Relaxed structures from a DFT study of Cd on W's site in free-standing monolayer 2H-WSe2

They can include metastable forms and reference structures, such as a clean host or a free molecule. Learned potentials proposed many of the starting structures, and made any amorphous part.

A slab (CdSe72W35), relaxed in HSE06:
108
Lattice="19.7233 0 0 -9.8616 17.0809 0 0 0 19" pbc="T T F"
Se 6.563 1.896 7.838
Se 9.854 1.899 7.835
Se 13.136 1.901 7.836
Se -0.014 2.136 7.795
Se 4.924 4.735 7.838
Se 8.211 4.74 7.841
Se 11.497 4.744 7.837
Se -1.67 4.837 7.821
Se 1.657 4.847 7.817
Se 14.781 4.752 7.836
Se -3.296 7.615 7.83
Se -0.003 7.63 7.833
Se 3.293 7.615 7.836
Se 6.573 7.584 7.836
Se 9.857 7.584 7.837
Se 13.142 7.588 7.835
Se -4.914 10.419 7.831
Se -1.635 10.443 7.832
Se 1.643 10.445 7.831
Se 4.922 10.428 7.832
Se 8.215 10.425 7.837
Se 11.506 10.424 7.836
Se -6.507 13.216 7.822
Se 6.531 13.24 7.824
Se -3.255 13.263 7.834
Se 0.006 13.28 7.831
Se 3.271 13.275 7.834
Se -8.015 15.999 7.793
Se -4.834 16.092 7.816
Se -1.62 16.124 7.836
Se 1.63 16.128 7.832
Se 4.87 16.115 7.824
Se 8.076 16.05 7.8
Se 3.228 1.863 7.889
Se 16.434 1.899 7.858
Se 9.863 13.283 7.858
Cd 0.044 0.02 9.5
W 9.866 0.002 9.499
W 4.92 2.84 9.501
W 8.21 2.839 9.5
W 11.494 2.847 9.499
W 14.776 2.855 9.498
W -1.693 2.984 9.5
W 1.602 3.007 9.501
W -3.308 5.736 9.499
W -0.001 5.749 9.5
W 3.297 5.725 9.501
W 6.564 5.689 9.501
W 9.856 5.69 9.5
W 13.14 5.695 9.499
W 4.935 8.542 9.5
W 8.213 8.53 9.5
W 11.502 8.532 9.499
W 14.789 8.538 9.499
W -1.649 8.558 9.5
W 1.645 8.561 9.5
W -6.548 11.348 9.5
W -3.274 11.373 9.5
W 0.005 11.389 9.499
W 3.281 11.381 9.499
W 6.557 11.362 9.499
W 9.861 11.369 9.499
W -8.123 14.123 9.5
W -4.883 14.206 9.501
W -1.624 14.224 9.5
W 1.636 14.23 9.499
W 4.905 14.219 9.498
W 8.144 14.165 9.499
W -6.455 16.965 9.501
W -3.254 17.073 9.501
W 3.256 17.077 9.498
W 6.477 17.05 9.498
Se 3.227 1.863 11.114
Se 16.433 1.898 11.14
Se 9.862 13.283 11.14
Se 6.564 1.896 11.164
Se 9.855 1.899 11.164
Se 13.137 1.9 11.161
Se -0.016 2.136 11.206
Se 4.924 4.736 11.164
Se 8.212 4.74 11.16
Se 11.498 4.743 11.161
Se -1.671 4.837 11.178
Se 1.657 4.847 11.185
Se 14.781 4.752 11.162
Se -3.296 7.615 11.168
Se -0.003 7.631 11.166
Se 3.293 7.616 11.165
Se 6.573 7.584 11.164
Se 9.857 7.584 11.162
Se 13.142 7.587 11.163
Se -4.915 10.418 11.168
Se -1.635 10.443 11.167
Se 1.644 10.446 11.167
Se 4.922 10.429 11.166
Se 8.215 10.426 11.162
Se 11.506 10.424 11.162
Se -6.507 13.215 11.178
Se 6.53 13.24 11.172
Se -3.254 13.262 11.167
Se 0.008 13.28 11.167
Se 3.272 13.275 11.163
Se -8.017 15.999 11.207
Se -4.834 16.091 11.186
Se -1.619 16.124 11.164
Se 1.631 16.127 11.166
Se 4.87 16.115 11.172
Se 8.076 16.05 11.197

A slab (CdSe72W35, charge -1, net moment 3 μB), relaxed in r2SCAN+rVV10:
108
Lattice="19.7951 0 0 -9.8975 17.143 0 0 0 19" pbc="T T F"
Se 6.603 1.904 7.834
Se 9.9 1.906 7.831
Se 13.197 1.904 7.833
Se 0.002 2.097 7.791
Se -1.662 4.84 7.814
Se 1.668 4.838 7.816
Se 4.953 4.762 7.834
Se 8.251 4.761 7.834
Se 11.55 4.761 7.834
Se 14.848 4.762 7.833
Se -3.301 7.637 7.828
Se 0.003 7.648 7.83
Se 3.306 7.637 7.828
Se 6.603 7.617 7.832
Se 9.9 7.618 7.834
Se 13.197 7.617 7.831
Se -4.932 10.461 7.828
Se -1.641 10.478 7.826
Se 1.647 10.478 7.827
Se 4.937 10.461 7.829
Se 8.25 10.473 7.835
Se 11.55 10.474 7.835
Se -6.535 13.28 7.816
Se -3.271 13.317 7.831
Se 0.003 13.326 7.826
Se 3.276 13.317 7.831
Se 6.54 13.279 7.817
Se -8.075 16.09 7.791
Se 8.08 16.093 7.79
Se -4.87 16.163 7.815
Se -1.628 16.183 7.828
Se 1.633 16.183 7.828
Se 4.874 16.163 7.815
Se 3.28 1.891 7.865
Se 16.521 1.89 7.866
Se 9.899 13.358 7.865
W 9.9 -0.001 9.497
W 4.954 2.858 9.499
W 8.253 2.855 9.498
W 11.548 2.855 9.497
W 14.845 2.857 9.498
W -1.659 2.988 9.5
W 1.663 2.985 9.5
W -3.306 5.748 9.497
W 3.312 5.748 9.498
W 6.601 5.715 9.498
W 9.9 5.713 9.497
W 13.2 5.715 9.497
W 0.002 5.756 9.498
W -4.947 8.57 9.497
W -1.65 8.587 9.497
W 1.655 8.586 9.497
W 4.952 8.57 9.498
W 8.249 8.569 9.498
W 11.552 8.569 9.498
W -6.57 11.402 9.498
W -3.284 11.416 9.497
W 0.003 11.427 9.497
W 3.289 11.417 9.498
W 6.576 11.401 9.499
W 9.9 11.424 9.499
W -8.139 14.208 9.5
W 8.143 14.21 9.501
W -4.909 14.263 9.498
W -1.631 14.278 9.497
W 1.636 14.278 9.498
W 4.913 14.263 9.499
Cd -9.892 17.139 9.499
W -6.475 17.087 9.5
W -3.262 17.132 9.498
W 3.266 17.133 9.498
W 6.481 17.085 9.499
Se 3.281 1.892 11.134
Se 16.52 1.891 11.133
Se 9.899 13.357 11.135
Se 6.604 1.904 11.162
Se 9.9 1.906 11.163
Se 13.197 1.904 11.163
Se 0.001 2.1 11.21
Se -1.663 4.842 11.183
Se 1.668 4.84 11.182
Se 4.953 4.763 11.163
Se 8.251 4.761 11.161
Se 11.55 4.761 11.16
Se 14.848 4.762 11.162
Se -3.301 7.638 11.167
Se 0.002 7.649 11.164
Se 3.306 7.637 11.167
Se 6.603 7.616 11.164
Se 9.9 7.617 11.161
Se 13.197 7.617 11.163
Se -4.93 10.461 11.167
Se -1.641 10.478 11.168
Se 1.646 10.478 11.168
Se 4.936 10.461 11.168
Se 8.25 10.472 11.163
Se 11.551 10.473 11.163
Se -6.534 13.279 11.183
Se -3.27 13.316 11.165
Se 0.002 13.325 11.168
Se 3.274 13.316 11.165
Se 6.539 13.279 11.183
Se -8.074 16.091 11.21
Se 8.081 16.093 11.21
Se -4.868 16.162 11.183
Se -1.627 16.183 11.167
Se 1.632 16.183 11.167
Se 4.873 16.163 11.183

A slab (CdSe72W35, charge -1, net moment 1 μB), relaxed in r2SCAN+rVV10:
108
Lattice="19.7951 0 0 -9.8975 17.143 0 0 0 19" pbc="T T F"
Se 6.602 1.905 7.833
Se 9.9 1.906 7.831
Se 13.196 1.904 7.833
Se 0.004 2.096 7.796
Se -1.662 4.836 7.818
Se 1.669 4.841 7.815
Se 4.953 4.762 7.833
Se 8.251 4.761 7.834
Se 11.549 4.761 7.833
Se 14.846 4.762 7.833
Se -3.301 7.636 7.827
Se 0.003 7.647 7.829
Se 3.306 7.638 7.827
Se 6.603 7.617 7.832
Se 9.9 7.618 7.834
Se 13.197 7.617 7.831
Se -4.931 10.46 7.827
Se -1.64 10.477 7.826
Se 1.647 10.478 7.826
Se 4.936 10.461 7.828
Se 8.25 10.473 7.834
Se 11.549 10.474 7.834
Se -6.532 13.277 7.817
Se -3.268 13.315 7.829
Se 0.004 13.325 7.826
Se 3.276 13.317 7.83
Se 6.539 13.277 7.816
Se -8.06 16.082 7.784
Se 8.083 16.092 7.796
Se -4.866 16.162 7.816
Se -1.626 16.183 7.828
Se 1.635 16.183 7.827
Se 4.878 16.165 7.819
Se 3.279 1.888 7.866
Se 16.515 1.894 7.86
Se 9.9 13.36 7.866
W 9.902 -0.001 9.497
W 4.954 2.858 9.498
W 8.253 2.855 9.497
W 11.547 2.855 9.497
W 14.844 2.858 9.498
W -1.665 2.976 9.5
W 1.66 2.987 9.5
W -3.308 5.747 9.497
W 3.313 5.749 9.498
W 6.601 5.715 9.497
W 9.9 5.713 9.497
W 13.199 5.715 9.497
W 0.004 5.757 9.498
W -4.946 8.569 9.496
W -1.649 8.585 9.496
W 1.654 8.586 9.497
W 4.951 8.57 9.497
W 8.249 8.569 9.498
W 11.551 8.569 9.497
W -6.569 11.399 9.498
W -3.283 11.415 9.496
W 0.003 11.427 9.496
W 3.289 11.417 9.497
W 6.575 11.399 9.498
W 9.899 11.424 9.499
W -8.136 14.208 9.499
W 8.14 14.213 9.501
W -4.904 14.261 9.498
W -1.63 14.278 9.497
W 1.638 14.278 9.497
W 4.913 14.26 9.499
Cd -9.874 17.13 9.501
W -6.474 17.084 9.5
W -3.259 17.133 9.498
W 3.266 17.135 9.498
W 6.488 17.097 9.499
Se 3.28 1.889 11.132
Se 16.514 1.894 11.138
Se 9.901 13.358 11.133
Se 6.603 1.905 11.162
Se 9.9 1.906 11.163
Se 13.195 1.905 11.163
Se 0.003 2.099 11.206
Se -1.663 4.838 11.178
Se 1.669 4.843 11.182
Se 4.953 4.763 11.162
Se 8.251 4.761 11.16
Se 11.549 4.761 11.16
Se 14.846 4.763 11.162
Se -3.301 7.636 11.167
Se 0.002 7.648 11.165
Se 3.306 7.638 11.167
Se 6.603 7.616 11.163
Se 9.9 7.617 11.16
Se 13.197 7.617 11.163
Se -4.93 10.459 11.167
Se -1.64 10.477 11.167
Se 1.646 10.478 11.168
Se 4.936 10.46 11.168
Se 8.25 10.472 11.163
Se 11.55 10.473 11.162
Se -6.531 13.276 11.18
Se -3.267 13.315 11.165
Se 0.004 13.325 11.167
Se 3.275 13.316 11.166
Se 6.537 13.276 11.183
Se -8.058 16.082 11.216
Se 8.083 16.092 11.205
Se -4.864 16.161 11.181
Se -1.625 16.183 11.166
Se 1.634 16.183 11.167
Se 4.877 16.165 11.178

A slab (CdSe72W35, charge -1, net moment 3 μB), relaxed in HSE06:
108
Lattice="19.7233 0 0 -9.8616 17.0809 0 0 0 19" pbc="T T F"
Se 6.578 1.898 7.84
Se 9.862 1.9 7.838
Se 13.146 1.898 7.84
Se 0.001 2.102 7.793
Se 4.933 4.747 7.84
Se 8.219 4.745 7.841
Se 11.505 4.745 7.841
Se 14.791 4.747 7.84
Se -1.659 4.826 7.82
Se 1.66 4.826 7.82
Se -3.291 7.612 7.834
Se 0 7.623 7.836
Se 3.292 7.612 7.834
Se 6.577 7.59 7.838
Se 9.862 7.59 7.841
Se 13.147 7.59 7.838
Se -4.915 10.424 7.834
Se -1.638 10.442 7.833
Se 1.638 10.441 7.833
Se 4.915 10.424 7.834
Se 8.217 10.435 7.84
Se 11.507 10.435 7.84
Se -6.511 13.231 7.82
Se 6.511 13.23 7.82
Se -3.26 13.27 7.836
Se 0 13.278 7.833
Se 3.26 13.269 7.836
Se -8.042 16.03 7.795
Se 8.04 16.028 7.792
Se -4.852 16.104 7.82
Se -1.624 16.125 7.834
Se 1.624 16.125 7.834
Se 4.852 16.104 7.82
Se 3.269 1.887 7.871
Se 16.457 1.886 7.872
Se 9.862 13.307 7.871
W 9.862 0 9.501
Cd 19.719 0.001 9.5
W 8.221 2.846 9.501
W 11.503 2.846 9.5
W 14.787 2.85 9.5
W 4.937 2.85 9.501
W -1.656 2.982 9.501
W 1.658 2.981 9.501
W -3.297 5.73 9.5
W 0 5.739 9.5
W 3.298 5.73 9.5
W 6.576 5.696 9.501
W 9.862 5.693 9.501
W 13.149 5.696 9.5
W -4.931 8.54 9.5
W 4.931 8.54 9.5
W 8.217 8.538 9.501
W 11.507 8.538 9.501
W -1.646 8.557 9.5
W 1.646 8.557 9.5
W -6.548 11.36 9.501
W -3.274 11.377 9.5
W 0 11.387 9.5
W 3.274 11.376 9.5
W 6.548 11.359 9.501
W 9.862 11.38 9.501
W -8.109 14.154 9.501
W -4.892 14.211 9.501
W -1.628 14.228 9.5
W 1.628 14.227 9.5
W 4.891 14.211 9.5
W 8.108 14.154 9.501
W -6.45 17.026 9.501
W 6.451 17.024 9.5
W -3.251 17.071 9.501
W 3.251 17.071 9.5
Se 3.269 1.887 11.13
Se 16.456 1.886 11.129
Se 9.861 13.307 11.13
Se 6.578 1.898 11.161
Se 9.862 1.9 11.163
Se 13.146 1.898 11.161
Se 0.001 2.102 11.208
Se 4.933 4.748 11.162
Se 8.219 4.745 11.161
Se 11.505 4.745 11.16
Se 14.791 4.747 11.161
Se -1.659 4.827 11.181
Se 1.66 4.827 11.181
Se -3.291 7.612 11.167
Se 0 7.623 11.165
Se 3.292 7.612 11.167
Se 6.577 7.59 11.163
Se 9.862 7.59 11.161
Se 13.147 7.59 11.163
Se -4.915 10.424 11.167
Se -1.638 10.442 11.168
Se 1.638 10.441 11.168
Se 4.915 10.424 11.167
Se 8.217 10.435 11.162
Se 11.507 10.435 11.161
Se -6.511 13.231 11.181
Se 6.511 13.23 11.181
Se -3.26 13.269 11.165
Se 0 13.278 11.168
Se 3.26 13.269 11.165
Se -8.042 16.031 11.206
Se 8.041 16.029 11.208
Se -4.852 16.104 11.181
Se -1.624 16.125 11.167
Se 1.624 16.125 11.167
Se 4.852 16.104 11.181

A slab (CdSe72W35, charge -1, net moment 1 μB), relaxed in HSE06:
108
Lattice="19.7233 0 0 -9.8616 17.0809 0 0 0 19" pbc="T T F"
Se 6.577 1.899 7.839
Se 9.861 1.9 7.838
Se 13.143 1.899 7.839
Se 0.001 2.101 7.798
Se 4.932 4.748 7.839
Se 8.218 4.745 7.84
Se 11.503 4.746 7.84
Se 14.789 4.748 7.839
Se -1.66 4.823 7.823
Se 1.659 4.829 7.819
Se -3.292 7.611 7.833
Se -0.001 7.623 7.835
Se 3.291 7.613 7.833
Se 6.576 7.59 7.838
Se 9.861 7.591 7.84
Se 13.146 7.591 7.838
Se -4.915 10.423 7.834
Se -1.638 10.441 7.833
Se 1.637 10.442 7.833
Se 4.914 10.424 7.833
Se 8.216 10.435 7.839
Se 11.505 10.436 7.839
Se -6.51 13.229 7.821
Se 6.509 13.229 7.82
Se -3.259 13.268 7.835
Se 0 13.278 7.833
Se 3.259 13.27 7.836
Se -8.027 16.021 7.786
Se 8.042 16.029 7.798
Se -4.85 16.104 7.821
Se -1.623 16.125 7.834
Se 1.624 16.126 7.834
Se 4.854 16.106 7.823
Se 3.267 1.885 7.872
Se 16.45 1.89 7.867
Se 9.862 13.309 7.872
W 9.862 0 9.5
W 8.22 2.846 9.5
W 11.502 2.847 9.5
W 4.935 2.851 9.5
W 14.785 2.851 9.5
W -1.664 2.972 9.5
W 1.654 2.983 9.5
W -3.3 5.73 9.5
W 0.001 5.74 9.5
W 3.298 5.732 9.5
W 6.574 5.696 9.5
W 9.861 5.694 9.5
W 13.147 5.696 9.5
W -4.931 8.54 9.5
W 4.93 8.541 9.5
W 8.216 8.539 9.5
W 11.506 8.539 9.5
W -1.647 8.557 9.5
W 1.645 8.557 9.5
W -6.548 11.358 9.5
W -3.274 11.376 9.5
W 0 11.387 9.5
W 3.273 11.377 9.5
W 6.546 11.358 9.5
W 9.86 11.381 9.5
W -8.108 14.155 9.5
W -4.889 14.21 9.5
W -1.628 14.227 9.5
W 1.628 14.228 9.5
W 4.89 14.21 9.5
W 8.105 14.157 9.5
W -6.451 17.024 9.5
W 6.456 17.035 9.5
Cd -9.845 17.072 9.499
W -3.249 17.072 9.5
W 3.249 17.073 9.5
Se 3.267 1.885 11.128
Se 16.45 1.89 11.134
Se 9.862 13.309 11.129
Se 6.577 1.899 11.161
Se 9.861 1.9 11.163
Se 13.143 1.899 11.162
Se 0.001 2.101 11.203
Se 4.932 4.748 11.161
Se 8.218 4.745 11.16
Se 11.503 4.746 11.16
Se 14.789 4.748 11.161
Se -1.66 4.824 11.177
Se 1.659 4.829 11.181
Se -3.292 7.611 11.167
Se -0.001 7.623 11.165
Se 3.291 7.613 11.167
Se 6.576 7.59 11.162
Se 9.861 7.591 11.16
Se 13.146 7.591 11.163
Se -4.915 10.423 11.167
Se -1.638 10.441 11.167
Se 1.637 10.442 11.167
Se 4.914 10.424 11.167
Se 8.216 10.435 11.161
Se 11.505 10.435 11.161
Se -6.51 13.229 11.179
Se 6.509 13.229 11.181
Se -3.259 13.268 11.165
Se 0 13.278 11.167
Se 3.259 13.27 11.165
Se -8.027 16.022 11.214
Se 8.043 16.029 11.202
Se -4.85 16.104 11.179
Se -1.623 16.125 11.167
Se 1.624 16.126 11.167
Se 4.854 16.106 11.178

A slab (CdSe72W35, charge -2, net moment 2 μB), relaxed in r2SCAN+rVV10:
108
Lattice="19.7951 0 0 -9.8975 17.143 0 0 0 19" pbc="T T F"
Se 6.594 1.904 7.841
Se 9.897 1.906 7.839
Se 13.201 1.905 7.839
Se 0 2.135 7.786
Se 4.944 4.762 7.84
Se 8.246 4.76 7.843
Se 11.549 4.76 7.843
Se 14.851 4.762 7.839
Se -1.663 4.862 7.812
Se 1.664 4.862 7.813
Se -3.304 7.648 7.835
Se 3.305 7.648 7.836
Se 6.597 7.616 7.84
Se 9.898 7.614 7.841
Se 13.198 7.616 7.84
Se 0 7.664 7.836
Se -4.937 10.47 7.832
Se -1.645 10.488 7.834
Se 1.645 10.488 7.834
Se 4.937 10.47 7.832
Se 8.244 10.466 7.841
Se 11.552 10.466 7.841
Se -6.558 13.292 7.829
Se -3.278 13.321 7.837
Se 0 13.331 7.833
Se 3.279 13.321 7.836
Se 6.559 13.293 7.828
Se 9.898 13.318 7.842
Se -8.092 16.099 7.796
Se 8.095 16.101 7.797
Se -4.873 16.163 7.815
Se -1.632 16.185 7.836
Se 1.632 16.185 7.835
Se 4.874 16.163 7.813
Se 3.261 1.884 7.88
Se 16.534 1.884 7.877
Cd 0.004 0.027 9.495
W 9.898 0 9.504
W 4.944 2.857 9.504
W 8.247 2.853 9.505
W 11.548 2.853 9.504
W 14.851 2.857 9.502
W -1.656 3.02 9.5
W 1.655 3.02 9.502
W 6.593 5.713 9.505
W 9.898 5.712 9.505
W 13.202 5.713 9.504
W -3.307 5.758 9.503
W 0 5.775 9.503
W 3.307 5.759 9.504
W -4.949 8.579 9.504
W -1.652 8.598 9.504
W 1.652 8.598 9.504
W 4.949 8.58 9.504
W 8.246 8.563 9.504
W 11.549 8.563 9.504
W -6.571 11.407 9.503
W -3.289 11.422 9.504
W 0 11.436 9.505
W 3.29 11.422 9.504
W 6.571 11.408 9.503
W 9.898 11.417 9.502
W 8.205 14.191 9.5
W 11.592 14.189 9.501
W -4.913 14.272 9.503
W -1.636 14.28 9.504
W 1.637 14.28 9.504
W 4.914 14.272 9.501
W -6.488 17.06 9.502
W -3.268 17.132 9.504
W 3.268 17.132 9.502
W 6.489 17.061 9.499
Se 3.259 1.883 11.125
Se 16.535 1.883 11.124
Se 6.593 1.904 11.167
Se 9.898 1.906 11.169
Se 13.202 1.904 11.166
Se -0.001 2.132 11.214
Se 4.943 4.761 11.168
Se 8.246 4.759 11.166
Se 11.55 4.759 11.166
Se 14.852 4.761 11.167
Se -1.663 4.86 11.192
Se 1.663 4.86 11.192
Se -3.304 7.647 11.173
Se 3.305 7.648 11.173
Se 6.597 7.616 11.169
Se 9.898 7.615 11.168
Se 13.198 7.616 11.168
Se 0 7.663 11.172
Se -4.938 10.471 11.175
Se -1.645 10.488 11.175
Se 1.646 10.488 11.175
Se 4.938 10.471 11.175
Se 8.244 10.468 11.165
Se 11.551 10.467 11.166
Se -6.56 13.294 11.176
Se -3.279 13.321 11.171
Se 0.001 13.332 11.175
Se 3.281 13.322 11.169
Se 6.561 13.295 11.174
Se 9.897 13.32 11.159
Se -8.096 16.1 11.203
Se 8.098 16.103 11.2
Se -4.875 16.163 11.191
Se -1.632 16.185 11.172
Se 1.634 16.185 11.171
Se 4.876 16.164 11.188

A slab (CdSe72W35, charge -2), relaxed in r2SCAN+rVV10:
108
Lattice="19.7951 0 0 -9.8975 17.143 0 0 0 19" pbc="T T F"
Se 6.597 1.903 7.833
Se 9.896 1.903 7.833
Se 13.195 1.903 7.833
Se -0.001 2.113 7.797
Se -1.669 4.84 7.819
Se 1.665 4.839 7.819
Se 4.948 4.759 7.833
Se 8.246 4.759 7.834
Se 11.546 4.759 7.835
Se 14.844 4.759 7.833
Se -3.304 7.637 7.827
Se -0.002 7.649 7.828
Se 3.3 7.637 7.827
Se 6.597 7.616 7.833
Se 9.896 7.616 7.834
Se 13.194 7.616 7.833
Se -4.934 10.461 7.827
Se -1.645 10.477 7.827
Se 1.642 10.477 7.827
Se 4.931 10.46 7.826
Se 8.247 10.472 7.832
Se 11.545 10.472 7.833
Se -6.54 13.276 7.819
Se -3.273 13.314 7.828
Se -0.002 13.324 7.826
Se 3.269 13.314 7.828
Se 6.536 13.276 7.819
Se -8.066 16.082 7.796
Se 8.063 16.082 7.796
Se -4.873 16.163 7.819
Se -1.632 16.18 7.827
Se 1.629 16.18 7.827
Se 4.868 16.162 7.817
Se 3.274 1.888 7.864
Se 16.518 1.888 7.864
Se 9.896 13.356 7.862
W 4.947 2.854 9.498
W 8.247 2.853 9.497
W 11.545 2.853 9.497
W 14.845 2.854 9.498
W -1.661 2.979 9.498
W 1.659 2.977 9.499
W 6.596 5.713 9.497
W 9.896 5.711 9.497
W 13.196 5.713 9.497
W -3.312 5.75 9.498
W -0.002 5.763 9.498
W 3.309 5.751 9.498
W -4.948 8.57 9.497
W -1.652 8.586 9.497
W 1.649 8.586 9.497
W 4.944 8.57 9.497
W 8.245 8.568 9.497
W 11.547 8.568 9.497
W -6.572 11.397 9.497
W -3.287 11.416 9.497
W -0.002 11.426 9.497
W 3.283 11.416 9.497
W 6.568 11.397 9.497
W 9.896 11.425 9.497
W -8.149 14.212 9.499
W 8.146 14.212 9.498
W -4.906 14.257 9.498
W -1.636 14.275 9.497
W 1.632 14.275 9.497
W 4.902 14.258 9.497
W -6.488 17.087 9.499
W -3.262 17.13 9.498
W -0.002 17.137 9.497
W 3.259 17.13 9.497
W 6.484 17.085 9.498
Cd 9.896 17.139 9.502
Se 3.275 1.888 11.133
Se 16.518 1.888 11.132
Se 9.896 13.355 11.133
Se 6.598 1.903 11.162
Se 9.896 1.903 11.161
Se 13.194 1.903 11.162
Se -0.002 2.115 11.202
Se -1.669 4.841 11.177
Se 1.666 4.84 11.177
Se 4.948 4.76 11.162
Se 8.246 4.759 11.16
Se 11.546 4.759 11.16
Se 14.844 4.759 11.162
Se -3.304 7.637 11.168
Se -0.002 7.649 11.167
Se 3.301 7.637 11.168
Se 6.597 7.616 11.161
Se 9.896 7.616 11.16
Se 13.194 7.616 11.161
Se -4.934 10.46 11.168
Se -1.645 10.477 11.168
Se 1.642 10.477 11.168
Se 4.931 10.46 11.167
Se 8.246 10.472 11.161
Se 11.545 10.472 11.162
Se -6.539 13.275 11.177
Se -3.272 13.314 11.167
Se -0.002 13.324 11.168
Se 3.269 13.314 11.166
Se 6.535 13.275 11.176
Se -8.063 16.08 11.204
Se 8.06 16.08 11.203
Se -4.871 16.162 11.177
Se -1.632 16.18 11.168
Se 1.629 16.18 11.167
Se 4.867 16.162 11.177

A slab (CdSe72W35, charge -2, net moment 2 μB), relaxed in HSE06:
108
Lattice="19.7233 0 0 -9.8616 17.0809 0 0 0 19" pbc="T T F"
Se 6.57 1.895 7.837
Se 9.862 1.897 7.835
Se 13.154 1.895 7.839
Se -0.001 2.129 7.791
Se 4.925 4.743 7.836
Se 8.216 4.74 7.838
Se 11.508 4.74 7.838
Se 14.798 4.742 7.838
Se -1.657 4.845 7.811
Se 1.657 4.844 7.811
Se -3.292 7.62 7.831
Se 0 7.635 7.832
Se 3.292 7.62 7.831
Se 6.573 7.586 7.835
Se 9.862 7.584 7.835
Se 13.151 7.586 7.836
Se -4.919 10.431 7.828
Se -1.639 10.449 7.83
Se 1.64 10.449 7.83
Se 4.92 10.431 7.828
Se 8.212 10.425 7.838
Se 11.511 10.424 7.838
Se -6.538 13.243 7.829
Se 6.539 13.244 7.83
Se -3.268 13.271 7.833
Se 0.001 13.282 7.829
Se 3.269 13.272 7.834
Se 9.862 13.261 7.842
Se -8.06 16.034 7.795
Se 8.06 16.036 7.798
Se -4.856 16.102 7.813
Se -1.626 16.124 7.832
Se 1.627 16.124 7.833
Se 4.857 16.102 7.816
Se 3.249 1.874 7.88
Se 16.473 1.873 7.883
Cd 0.004 0.015 9.502
W 4.928 2.846 9.496
W 8.218 2.841 9.496
W 11.505 2.841 9.497
W 14.795 2.846 9.499
W -1.651 3.013 9.5
W 1.651 3.012 9.498
W -3.295 5.738 9.498
W 3.296 5.738 9.496
W 6.57 5.69 9.496
W 9.862 5.688 9.496
W 13.154 5.69 9.497
W 0 5.756 9.497
W -4.931 8.547 9.496
W 4.931 8.547 9.496
W 8.216 8.527 9.496
W 11.508 8.527 9.496
W -1.646 8.566 9.496
W 1.646 8.566 9.496
W -6.546 11.362 9.497
W -3.278 11.379 9.496
W 0 11.393 9.496
W 3.278 11.379 9.497
W 6.547 11.362 9.497
W 9.862 11.368 9.497
W 8.182 14.131 9.499
W 11.544 14.129 9.498
W -4.895 14.218 9.497
W -1.631 14.226 9.497
W 1.631 14.226 9.497
W 4.896 14.218 9.499
W -6.463 16.995 9.498
W 6.464 16.994 9.501
W -3.256 17.068 9.496
W 0 17.079 9.497
W 3.256 17.068 9.499
Se 3.251 1.874 11.115
Se 16.473 1.874 11.117
Se 6.57 1.896 11.156
Se 9.861 1.897 11.158
Se 13.152 1.896 11.158
Se 0 2.133 11.209
Se 4.926 4.743 11.156
Se 8.216 4.74 11.154
Se 11.507 4.741 11.155
Se 14.797 4.744 11.158
Se -1.657 4.847 11.185
Se 1.658 4.846 11.184
Se -3.292 7.621 11.162
Se 0 7.637 11.162
Se 3.293 7.62 11.162
Se 6.573 7.586 11.156
Se 9.862 7.584 11.157
Se 13.151 7.586 11.157
Se -4.919 10.431 11.165
Se -1.639 10.449 11.163
Se 1.639 10.449 11.163
Se 4.919 10.43 11.165
Se 8.212 10.423 11.155
Se 11.511 10.423 11.155
Se -6.537 13.242 11.166
Se 6.538 13.243 11.167
Se -3.268 13.271 11.16
Se 0 13.282 11.164
Se 3.268 13.271 11.161
Se 9.863 13.26 11.155
Se -8.057 16.033 11.202
Se 8.061 16.035 11.202
Se -4.855 16.102 11.182
Se -1.627 16.124 11.161
Se 1.626 16.124 11.162
Se 4.856 16.102 11.183
